Relaxed surfaces of AlIrSi6 (R-3)

Miller indices refer to the conventional cell with roughly a = 9.7 Å, c = 4.8 Å. A slab's termination, or an adsorbate's site, needn't be the most stable one. Unless it was free, the lattice is the bulk crystal's, which may come from another functional.

A (02-21) slab (8 Al, 8 Ir and 48 Si atoms), relaxed in r2SCAN:
64
Lattice="6.4385 0 0 1.6172 12.7751 0 0 0 26.9626" pbc="T T F"
Al 0.161 0.672 7.437
Si 2.063 2.692 7.842
Si 4.208 1.473 7.891
Si 2.862 9.219 7.917
Si 4.773 7.996 8.118
Si 6.207 4.486 8.896
Ir 2.068 4.978 8.91
Si 4.301 5.821 8.861
Ir 2.772 11.548 8.883
Si 5.1 12.237 8.86
Si 6.966 10.862 8.96
Si 2.012 7.412 9.336
Si 1.297 1.114 9.62
Si 6.426 8.65 9.646
Si 5.594 2.31 9.693
Al 3.206 3.216 10.029
Al 4.045 9.791 10.049
Si 0.95 5.022 11.051
Si 5.314 6.242 11.078
Si 1.774 11.458 11.11
Si 6.087 12.62 11.087
Si 2.859 7.896 11.592
Si 2.068 1.535 11.812
Ir 4.429 2.257 11.932
Ir 5.24 8.657 11.883
Si 7.618 9.448 12.232
Si 6.784 3.083 12.307
Si 4.314 4.643 12.533
Si 5.173 11.025 12.571
Si 2.285 5.897 12.775
Si 3.159 12.254 12.874
Al 5.7 0.769 13.324
Al 6.369 7.453 13.638
Si 4.088 8.744 14.089
Si 3.345 2.326 14.188
Si 1.316 3.58 14.43
Si 2.075 9.972 14.392
Si 5.285 5.139 14.655
Si 6.068 11.549 14.731
Ir 1.201 5.965 15.031
Ir 2.007 12.34 15.079
Si 3.562 6.688 15.15
Si 2.771 0.326 15.371
Si 0.315 1.98 15.884
Si 4.679 3.201 15.912
Si 1.161 8.377 15.875
Si 5.473 9.539 15.853
Al 2.424 5.007 16.933
Al 3.202 11.206 16.913
Si 6.474 5.913 17.27
Si 4.333 7.109 17.342
Si 7.259 12.348 17.317
Si 3.618 0.81 17.627
Si 6.72 10.136 18.002
Si 1.329 2.402 18.101
Ir 3.562 3.245 18.053
Si 5.861 3.737 18.067
Si 2.147 8.76 18.103
Ir 4.475 9.449 18.08
Si 0.857 0.226 18.845
Si 4.385 11.779 19.046
Si 3.567 5.53 19.12
Si 1.421 6.749 19.072
Al 5.469 7.551 19.525

A (02-21) slab (4 Al, 4 Ir and 24 Si atoms), relaxed in r2SCAN with the first 13 atoms held:
32
Lattice="6.4385 0 0 -0.8086 6.3875 0 0 0 26.2717" pbc="T T F"
Si 1.279 0.283 11.012
Si -0.447 4.477 11.154
Si 4.701 1.846 11.638
Ir 3.616 4.103 11.901
Si 2.531 6.359 12.164
Si 1.241 3.728 12.648
Si 0.323 1.535 12.79
Al 4.821 5.47 13.481
Si 3.689 3.018 14.172
Si 2.772 0.825 14.315
Si 0.673 4.581 14.798
Ir 0.397 0.45 15.062
Si 5.75 2.707 15.325
Al 5.816 0.066 7.32
Si 3.538 1.717 7.776
Si 4.499 3.966 7.881
Ir 1.148 1.311 8.798
Si 0.141 3.53 8.902
Si 1.289 5.553 8.887
Si 5.23 1.137 9.496
Si 3.517 5.246 9.664
Al 2.754 2.727 10.005
Si 4.445 0.09 15.852
Si 2.736 4.267 15.913
Al 1.31 1.797 16.86
Si -0.231 5.684 17.319
Si 5.215 3.516 17.587
Ir 2.856 3.168 18.029
Si 3.893 1.023 18.097
Si 1.994 5.354 18.097
Si 6.093 0.844 18.815
Si 0.631 2.911 19.029

A (12-32) slab (6 Al, 6 Ir and 36 Si atoms), relaxed in r2SCAN:
48
Lattice="6.4385 0 0 -2.4107 10.5258 0 0 0 24.3689" pbc="T T F"
Si 5.151 3.39 7.213
Si -0.773 8.336 7.153
Al 0.59 5.348 7.359
Si 0.476 10.512 7.36
Ir 5.16 0.879 7.585
Si 1.043 1.399 7.732
Si 3.018 4.536 7.658
Si 3.419 9.12 7.744
Al 3.956 2.198 9.135
Si 1.634 3.226 9.128
Si 2.072 7.729 9.211
Si 3.733 6.07 9.279
Ir -0.285 6.879 9.257
Si -0.631 9.433 9.316
Si -0.485 4.394 9.394
Si 6.244 0.247 9.643
Si 2.507 9.318 10.958
Si 2.902 0.046 11.133
Si 2.773 5.002 11.221
Al -1.668 7.596 11.151
Ir 2.82 2.495 11.291
Si 5.192 3.27 11.344
Si 0.498 1.668 11.411
Si 0.696 6.146 11.404
Si -0.681 4.926 12.964
Si 1.262 7.802 13.025
Si -0.483 9.404 12.958
Si 3.681 6.07 13.148
Ir 3.634 8.577 13.078
Si 5.962 0.5 13.236
Al 1.683 3.476 13.218
Si 3.947 1.754 13.411
Si 2.62 0.3 14.726
Si 0.5 6.678 14.974
Si 0.646 1.639 15.053
Ir 0.301 4.193 15.112
Si 2.721 5.002 15.089
Si 4.381 3.344 15.157
Si -1.619 7.846 15.241
Al 2.497 8.874 15.234
Si 3.035 1.952 16.625
Si -1.028 9.673 16.637
Si 3.436 6.537 16.711
Ir 1.293 10.194 16.784
Si 5.978 0.56 17.009
Al -0.574 5.724 17.01
Si 0.788 2.736 17.216
Si 1.303 7.682 17.156

A (11-20) slab (6 Al, 6 Ir and 36 Si atoms), relaxed in r2SCAN with the first 18 atoms held:
48
Lattice="5.8047 0 0 -2.6739 9.2724 0 0 0 28.8105" pbc="T T F"
Si 0.943 0.381 11.99
Si -0.394 5.018 11.99
Si 2.24 3.884 12.762
Si 0.903 8.52 12.762
Si 4.461 3.07 12.98
Si 3.124 7.706 12.98
Si 1.291 1.937 13.752
Si -0.046 6.573 13.752
Si 3.258 0.83 14.514
Si 1.921 5.466 14.514
Al 0 0 15.286
Ir -0.668 2.318 15.286
Al -1.337 4.636 15.286
Ir -2.005 6.954 15.286
Si 1.21 3.806 16.058
Si -0.127 8.443 16.058
Si 3.176 2.7 16.82
Si 1.839 7.336 16.82
Si 4.024 2.57 7.599
Si 0.173 1.207 8.047
Si 2.596 0.701 8.072
Si 1.405 6.218 8.064
Si 3.153 4.597 8.43
Si -0.858 6.114 8.468
Si 1.858 8.578 8.75
Si -0.146 2.886 9.663
Si -1.655 7.884 9.706
Al 2.797 2.481 10.021
Ir 1.579 4.634 10.388
Ir 2.863 0.028 10.539
Al 0.741 6.939 10.588
Si 3.429 6.1 11.208
Si 4.749 1.423 11.314
Si -1.264 6.082 17.541
Si -0.025 1.617 17.628
Si 2.185 0.742 17.805
Si 0.971 5.395 17.869
Si 2.086 8.924 18.526
Si 3.633 4.176 18.654
Si -1.643 7.824 19.057
Si -0.175 3.157 19.527
Ir 1.739 4.726 20.006
Ir 0.139 9.231 20.012
Al 2.327 2.337 20.211
Al 0.3 6.714 20.541
Si 4.871 0.981 20.608
Si 3.432 6.293 20.839
Si -1.862 8.682 21.281

A (11-20) slab (6 Al, 6 Ir and 36 Si atoms), relaxed in r2SCAN with the first 18 atoms held:
48
Lattice="5.8047 0 0 -2.6739 9.2724 0 0 0 28.8105" pbc="T T F"
Si 0.943 0.381 11.99
Si -0.394 5.018 11.99
Si 2.24 3.884 12.762
Si 0.903 8.52 12.762
Si 4.461 3.07 12.98
Si 3.124 7.706 12.98
Si 1.291 1.937 13.752
Si -0.046 6.573 13.752
Si 3.258 0.83 14.514
Si 1.921 5.466 14.514
Al 0 0 15.286
Ir -0.668 2.318 15.286
Al -1.337 4.636 15.286
Ir -2.005 6.954 15.286
Si 1.21 3.806 16.058
Si -0.127 8.443 16.058
Si 3.176 2.7 16.82
Si 1.839 7.336 16.82
Si 4.027 2.597 7.609
Si 2.594 0.722 8.073
Si 0.164 1.216 8.057
Si 1.361 6.22 8.089
Si 3.141 4.623 8.435
Si -0.924 6.199 8.384
Si 1.836 8.582 8.761
Si -0.146 2.902 9.668
Si -1.688 7.919 9.702
Al 2.808 2.492 10.027
Ir 1.594 4.637 10.405
Ir 2.858 0.03 10.54
Al 0.638 6.912 10.553
Si 3.427 6.108 11.195
Si 4.75 1.42 11.312
Si -1.263 6.087 17.541
Si -0.026 1.62 17.627
Si 2.183 0.742 17.803
Si 0.973 5.394 17.867
Si 2.084 8.928 18.525
Si 3.63 4.181 18.652
Si -1.644 7.832 19.054
Si -0.178 3.162 19.53
Ir 1.739 4.732 20.01
Ir 0.139 9.235 20.014
Al 2.32 2.34 20.2
Al 0.299 6.721 20.538
Si 4.867 0.989 20.609
Si 3.421 6.307 20.833
Si -1.863 8.692 21.281
